Relaxed crystal structures

Cr5Sn (P-3m1), relaxed in PBEsol:
{"group": "P-3m1", "cell": {"a": 4.136, "c": 5.214}, "sites": [["Sn", "1a", 0, 0, 0], ["Cr", "1b", 0, 0, 0.5], ["Cr", "2d", "1/3", "2/3", 0.2158], ["Cr", "2d", "1/3", "2/3", 0.6557]]}

Sc2Fe3Sn (P-3m1), relaxed in r2SCAN:
{"group": "P-3m1", "cell": {"a": 4.568, "c": 5.531}, "sites": [["Sn", "1a", 0, 0, 0], ["Fe", "1b", 0, 0, 0.5], ["Fe", "2d", "1/3", "2/3", 0.3103], ["Sc", "2d", "1/3", "2/3", 0.7729]]}

Sc2Fe3Sn (P-3m1), no spin, relaxed in r2SCAN:
{"group": "P-3m1", "cell": {"a": 4.494, "c": 5.191}, "sites": [["Sn", "1a", 0, 0, 0], ["Fe", "1b", 0, 0, 0.5], ["Fe", "2d", "1/3", "2/3", 0.3299], ["Sc", "2d", "1/3", "2/3", 0.7783]]}

TiVMn3Sn (P3m1), relaxed in r2SCAN:
{"group": "P3m1", "cell": {"a": 4.404, "c": 5.467}, "sites": [["Sn", "1a", 0, 0, 0], ["Mn", "1a", 0, 0, 0.4999], ["Mn", "1b", "1/3", "2/3", 0.2021], ["Mn", "1c", "2/3", "1/3", 0.7969], ["Ti", "1b", "1/3", "2/3", 0.6802], ["V", "1c", "2/3", "1/3", 0.3249]]}

TiVMn3Sn (P3m1), relaxed in PBEsol:
{"group": "P3m1", "cell": {"a": 4.178, "c": 5.184}, "sites": [["Sn", "1a", 0, 0, 0], ["Mn", "1a", 0, 0, 0.4965], ["Mn", "1b", "1/3", "2/3", 0.2004], ["Mn", "1c", "2/3", "1/3", 0.7986], ["Ti", "1b", "1/3", "2/3", 0.6708], ["V", "1c", "2/3", "1/3", 0.3331]]}

Cr5Sn (C2/m), relaxed in r2SCAN:
{"group": "C2/m", "cell": {"a": 9.328, "b": 4.357, "c": 5.432, "beta": 124.55}, "sites": [["Cr", "2a", 0, 0, 0], ["Cr", "4i", 0.3215, 0, 0.1412], ["Cr", "4i", 0.3424, 0, 0.6711], ["Sn", "2c", 0, 0, 0.5]]}

VCr3MnSn (P3m1), relaxed in r2SCAN:
{"group": "P3m1", "cell": {"a": 4.4, "c": 5.515}, "sites": [["Sn", "1a", 0, 0, 0], ["V", "1a", 0, 0, 0.4975], ["Cr", "1b", "1/3", "2/3", 0.1811], ["Cr", "1c", "2/3", "1/3", 0.8072], ["Mn", "1b", "1/3", "2/3", 0.6469], ["Cr", "1c", "2/3", "1/3", 0.3252]]}

V16Zn3Sn5 (P4/mmm), relaxed in r2SCAN:
{"group": "P4/mmm", "cell": {"a": 6.499, "c": 8.793}, "sites": [["Sn", "1a", 0, 0, 0], ["Zn", "2f", 0, 0.5, 0], ["Zn", "1c", 0.5, 0.5, 0], ["V", "8r", 0.2572, 0.2572, 0.1714], ["V", "2g", 0, 0, 0.3143], ["V", "4i", 0, 0.5, 0.3125], ["V", "2h", 0.5, 0.5, 0.3152], ["Sn", "4k", 0.2493, 0.2493, 0.5]]}

V2PtSnSb2 (Cmcm), relaxed in r2SCAN:
{"group": "Cmcm", "cell": {"a": 12.367, "b": 7.296, "c": 5.599}, "sites": [["Pt", "4a", 0, 0, 0], ["V", "8e", 0.3298, 0, 0], ["Sn", "4c", 0, 0.3298, 0.25], ["Sb", "8g", 0.161, 0.8299, 0.25]]}

ThCoSn (P-62m), relaxed in PBEsol:
{"group": "P-62m", "cell": {"a": 7.251, "c": 4.028}, "sites": [["Th", "3f", 0.4147, 0, 0], ["Co", "1a", 0, 0, 0], ["Co", "2d", "1/3", "2/3", 0.5], ["Sn", "3g", 0.7518, 0, 0.5]]}

Hf3Fe2CuSn3 (P-62m), relaxed in PBEsol:
{"group": "P-62m", "cell": {"a": 7.227, "c": 3.439}, "sites": [["Hf", "3f", 0.39, 0, 0], ["Cu", "1a", 0, 0, 0], ["Fe", "2d", "1/3", "2/3", 0.5], ["Sn", "3g", 0.7209, 0, 0.5]]}

Hf3Fe2CuSn3 (P-62m), relaxed in r2SCAN:
{"group": "P-62m", "cell": {"a": 7.324, "c": 3.484}, "sites": [["Hf", "3f", 0.3846, 0, 0], ["Cu", "1a", 0, 0, 0], ["Fe", "2d", "1/3", "2/3", 0.5], ["Sn", "3g", 0.7197, 0, 0.5]]}
